Relaxed structures: P-3m1 PtSe2(0001) on P-4m2 AlInAs2(100) [zincblende (110)]

12 cells of PtSe2(0001) on 6 of AlInAs2(100), with [11-20] along [011]; the film is strained by +4.9% and −3.4% in the plane and −0.6% along its normal. The learned potential PET-MAD placed the film on the substrate, for up to three pairs of terminations. DFT then relaxed up to 6 Å on each side of the interface, with the rest of the substrate held and the rest of the film rigid, and the same atoms of each slab alone.

The interface (36 Al, 72 As, 36 In, 36 Pt and 72 Se atoms), relaxed in r2SCAN+rVV10:
252
Lattice="4.1398 5.8982 0 -16.5592 11.7964 0 0 0 51.84" pbc="T T F"
As -2.072 4.076 6.78
As 2.068 4.076 6.78
As -10.351 9.975 6.78
As -6.211 9.975 6.78
As -2.072 9.975 6.78
As -10.351 15.873 6.78
In -4.142 5.458 7.434
In -0.002 5.458 7.434
In -12.421 11.356 7.434
In -8.281 11.356 7.434
In -4.142 11.357 7.434
In -12.421 17.255 7.434
As 0.001 1.599 9.026
Al -2.068 2.947 8.961
As -8.278 7.498 9.026
As -4.139 7.498 9.026
As 0.001 7.498 9.026
Al -10.348 8.846 8.961
Al -6.208 8.846 8.961
Al -2.068 8.846 8.961
As -12.418 13.396 9.026
As -8.278 13.396 9.026
Al -14.488 14.744 8.961
Al -10.348 14.744 8.961
As -2.066 4.267 11.083
As 2.074 4.267 11.083
In -4.135 5.884 11.122
In 0.004 5.884 11.122
As -10.346 10.165 11.083
As -6.206 10.165 11.083
As -2.066 10.165 11.083
In -12.415 11.782 11.122
In -8.275 11.782 11.122
In -4.136 11.782 11.122
As -10.346 16.063 11.083
In -12.415 17.68 11.122
As 0 1.601 13.167
Al -2.07 2.949 13.167
Al 2.07 2.949 13.167
As -8.28 7.499 13.167
As -4.14 7.499 13.167
As 0 7.499 13.167
Al -10.35 8.847 13.167
Al -6.21 8.847 13.167
Al -2.07 8.847 13.167
As -12.419 13.397 13.167
As -8.28 13.397 13.167
Al -10.35 14.745 13.167
In 0 0 15.237
As -2.07 4.297 15.237
As 2.07 4.297 15.237
In -8.28 5.898 15.237
In -4.14 5.898 15.237
In 0 5.898 15.237
As -10.35 10.195 15.237
As -6.21 10.195 15.237
As -2.07 10.195 15.237
In -12.419 11.796 15.237
In -8.28 11.796 15.237
As -10.35 16.094 15.237
As 0 1.601 17.307
Al -2.07 2.949 17.307
Al 2.07 2.949 17.307
As -8.28 7.499 17.307
As -4.14 7.499 17.307
As 0 7.499 17.307
Al -10.35 8.847 17.307
Al -6.21 8.847 17.307
Al -2.07 8.847 17.307
As -12.419 13.397 17.307
As -8.28 13.397 17.307
Al -10.35 14.745 17.307
In 0 0 19.377
As -2.07 4.297 19.377
As 2.07 4.297 19.377
In -8.28 5.898 19.377
In -4.14 5.898 19.377
In 0 5.898 19.377
As -10.35 10.195 19.377
As -6.21 10.195 19.377
As -2.07 10.195 19.377
In -12.419 11.796 19.377
In -8.28 11.796 19.377
As -10.35 16.094 19.377
As 0 1.601 21.447
Al -2.07 2.949 21.447
Al 2.07 2.949 21.447
As -8.28 7.499 21.447
As -4.14 7.499 21.447
As 0 7.499 21.447
Al -10.35 8.847 21.447
Al -6.21 8.847 21.447
Al -2.07 8.847 21.447
As -12.419 13.397 21.447
As -8.28 13.397 21.447
Al -10.35 14.745 21.447
In 0 0 23.516
As -2.07 4.297 23.516
As 2.07 4.297 23.516
In -8.28 5.898 23.516
In -4.14 5.898 23.516
In 0 5.898 23.516
As -10.35 10.195 23.516
As -6.21 10.195 23.516
As -2.07 10.195 23.516
In -12.419 11.796 23.516
In -8.28 11.796 23.516
As -10.35 16.094 23.516
As 0.016 1.647 25.58
Al -2.042 3.009 25.608
Al 2.084 2.993 25.603
As -8.343 7.474 25.569
As -4.15 7.533 25.567
As 0.027 7.556 25.571
Al -10.407 8.825 25.577
Al -6.265 8.812 25.57
Al -2.064 8.864 25.58
As -12.433 13.4 25.595
As -8.325 13.362 25.598
Al -10.369 14.751 25.593
As 2.092 4.446 27.634
As -2.046 4.479 27.627
As -2.096 10.269 27.596
In -8.354 11.71 27.643
In -4.28 11.701 27.576
In 0.046 0.096 27.677
In -4.18 5.979 27.664
In 0.038 6.05 27.696
As -10.419 10.122 27.674
As -6.316 10.069 27.677
In -12.421 11.793 27.665
As -10.364 16.133 27.656
Al -10.485 8.483 29.533
Al -6.477 8.473 29.593
Al -10.357 14.57 29.558
Al -14.4 14.771 29.581
As 0.042 1.791 29.681
Al -1.976 3.135 29.661
As -4.176 7.596 29.745
As 0.026 7.804 29.674
Al -2.135 9.057 29.727
As -12.449 13.382 29.724
As -8.5 7.14 29.773
As -8.419 13.175 29.774
Se -5.516 4.363 31.809
Se 0.212 0.517 32.024
Se -1.55 4.013 32.045
Se -8.688 11.309 32.044
Se -12.516 11.786 32.013
Se 2.311 3.484 32.069
Se 0.553 6.94 32.111
Se -10.719 8.479 32.146
Se -4.947 10.794 32.067
Se -10.414 14.823 32.115
Se -3.244 7.354 32.236
Se -6.923 8.019 32.167
Pt -7.087 5.714 33.315
Pt -10.497 12.587 33.332
Pt -14.3 13.078 33.328
Pt -1.527 1.841 33.372
Pt 0.55 4.743 33.389
Pt -1.19 8.239 33.428
Pt -12.58 9.672 33.436
Pt -6.69 12.119 33.362
Pt -12.244 16.035 33.403
Pt -3.253 5.25 33.49
Pt -5.001 8.703 33.514
Pt -8.775 9.218 33.473
Se 2.535 5.576 34.612
Se -14.403 10.963 34.623
Se 0.516 2.511 34.713
Se -3.282 3.105 34.716
Se -1.133 6.1 34.721
Se -5.097 6.441 34.688
Se -8.819 6.957 34.698
Se -2.959 9.52 34.697
Se -6.781 10.031 34.716
Se -10.592 10.493 34.662
Se -8.501 13.309 34.699
Se -12.288 13.757 34.699
Se -1.2 3.762 37.298
Se -4.995 4.253 37.298
Se 0.87 6.711 37.298
Se -2.925 7.202 37.298
Se -6.72 7.694 37.298
Se -10.515 8.185 37.298
Se -4.65 10.643 37.298
Se -8.445 11.134 37.298
Se -12.24 11.626 37.298
Se -16.034 12.117 37.298
Se -10.17 14.575 37.298
Se -13.965 15.066 37.298
Pt -1.279 1.609 38.593
Pt 0.791 4.558 38.593
Pt -3.004 5.05 38.593
Pt -6.798 5.541 38.593
Pt -0.934 7.999 38.593
Pt -4.729 8.491 38.593
Pt -8.523 8.982 38.593
Pt -12.318 9.473 38.593
Pt -6.454 11.931 38.593
Pt -10.248 12.423 38.593
Pt -14.043 12.914 38.593
Pt -11.973 15.863 38.593
Se 0.712 2.407 39.888
Se -3.083 2.898 39.888
Se 2.781 5.356 39.888
Se -1.013 5.847 39.888
Se -4.808 6.339 39.888
Se -8.603 6.83 39.888
Se -2.738 9.288 39.888
Se -6.533 9.78 39.888
Se -10.328 10.271 39.888
Se -14.123 10.763 39.888
Se -8.258 13.22 39.888
Se -12.053 13.712 39.888
Se -0.982 3.64 42.554
Se -4.777 4.131 42.554
Se 1.088 6.589 42.554
Se -2.707 7.08 42.554
Se -6.502 7.572 42.554
Se -10.296 8.063 42.554
Se -4.432 10.521 42.554
Se -8.226 11.012 42.554
Se -12.021 11.504 42.554
Se -15.816 11.995 42.554
Se -9.951 14.453 42.554
Se -13.746 14.945 42.554
Pt -1.054 1.482 43.834
Pt 1.016 4.431 43.834
Pt -2.779 4.923 43.834
Pt -6.574 5.415 43.834
Pt -0.709 7.872 43.834
Pt -4.504 8.364 43.834
Pt -8.299 8.855 43.834
Pt -12.094 9.347 43.834
Pt -6.229 11.804 43.834
Pt -10.024 12.296 43.834
Pt -13.819 12.787 43.834
Pt -11.749 15.736 43.834
Se 0.945 2.277 45.131
Se -2.85 2.768 45.131
Se 3.015 5.226 45.131
Se -0.78 5.717 45.131
Se -4.574 6.209 45.131
Se -8.369 6.701 45.131
Se -2.505 9.158 45.131
Se -6.299 9.65 45.131
Se -10.094 10.141 45.131
Se -13.889 10.633 45.131
Se -8.024 13.09 45.131
Se -11.819 13.582 45.131

The strained slab of P-3m1 PtSe2(0001) alone (36 Pt and 72 Se atoms), relaxed in r2SCAN+rVV10:
108
Lattice="4.1398 5.8982 0 -16.5592 11.7964 0 0 0 26.88" pbc="T T F"
Se 0.223 0.571 6.903
Se 2.294 3.52 6.904
Se -1.502 4.011 6.904
Se -5.296 4.502 6.903
Se 0.568 6.961 6.903
Se -3.227 7.452 6.903
Se -7.021 7.943 6.903
Se -10.816 8.435 6.904
Se -4.951 10.893 6.904
Se -8.746 11.384 6.904
Se -12.541 11.877 6.904
Se -10.471 14.825 6.903
Pt -1.573 1.857 8.202
Pt 0.497 4.806 8.201
Pt -3.298 5.297 8.201
Pt -7.092 5.788 8.201
Pt -1.228 8.246 8.201
Pt -5.023 8.738 8.202
Pt -8.817 9.229 8.202
Pt -12.613 9.721 8.201
Pt -6.748 12.178 8.202
Pt -10.543 12.67 8.202
Pt -14.338 13.162 8.201
Pt -12.267 16.111 8.202
Se 0.426 2.65 9.48
Se -3.369 3.14 9.48
Se 2.496 5.598 9.48
Se -1.299 6.089 9.481
Se -5.093 6.581 9.48
Se -8.887 7.072 9.48
Se -3.023 9.53 9.48
Se -6.818 10.021 9.481
Se -10.612 10.513 9.479
Se -14.408 11.005 9.48
Se -8.543 13.462 9.48
Se -12.339 13.954 9.48
Se -1.26 3.877 12.144
Se -5.054 4.369 12.144
Se 0.81 6.826 12.144
Se -2.985 7.318 12.144
Se -6.779 7.809 12.144
Se -10.574 8.301 12.144
Se -4.71 10.758 12.144
Se -8.504 11.25 12.144
Se -12.299 11.742 12.144
Se -16.094 12.233 12.144
Se -10.229 14.691 12.144
Se -14.024 15.182 12.144
Pt -1.338 1.725 13.439
Pt 0.731 4.674 13.439
Pt -3.063 5.165 13.439
Pt -6.858 5.657 13.439
Pt -0.993 8.115 13.439
Pt -4.788 8.606 13.439
Pt -8.583 9.098 13.439
Pt -12.378 9.589 13.439
Pt -6.513 12.047 13.439
Pt -10.308 12.538 13.439
Pt -14.103 13.03 13.439
Pt -12.033 15.979 13.439
Se 0.652 2.522 14.734
Se -3.143 3.014 14.734
Se 2.722 5.472 14.734
Se -1.073 5.963 14.734
Se -4.868 6.455 14.734
Se -8.663 6.946 14.734
Se -2.798 9.404 14.734
Se -6.593 9.895 14.734
Se -10.388 10.387 14.734
Se -14.182 10.878 14.734
Se -8.318 13.336 14.734
Se -12.112 13.827 14.734
Se -1.041 3.755 17.4
Se -4.836 4.247 17.4
Se 1.028 6.704 17.4
Se -2.766 7.196 17.4
Se -6.561 7.688 17.4
Se -10.356 8.179 17.4
Se -4.491 10.637 17.4
Se -8.286 11.128 17.4
Se -12.081 11.62 17.4
Se -15.876 12.111 17.4
Se -10.011 14.569 17.4
Se -13.806 15.06 17.4
Pt -1.114 1.598 18.68
Pt 0.956 4.547 18.68
Pt -2.839 5.039 18.68
Pt -6.633 5.53 18.68
Pt -0.769 7.988 18.68
Pt -4.564 8.479 18.68
Pt -8.358 8.971 18.68
Pt -12.153 9.462 18.68
Pt -6.288 11.92 18.68
Pt -10.083 12.411 18.68
Pt -13.878 12.903 18.68
Pt -11.808 15.852 18.68
Se 0.886 2.392 19.977
Se -2.909 2.884 19.977
Se 2.956 5.342 19.977
Se -0.839 5.833 19.977
Se -4.634 6.325 19.977
Se -8.429 6.816 19.977
Se -2.564 9.274 19.977
Se -6.359 9.765 19.977
Se -10.154 10.257 19.977
Se -13.949 10.748 19.977
Se -8.084 13.206 19.977
Se -11.879 13.697 19.977
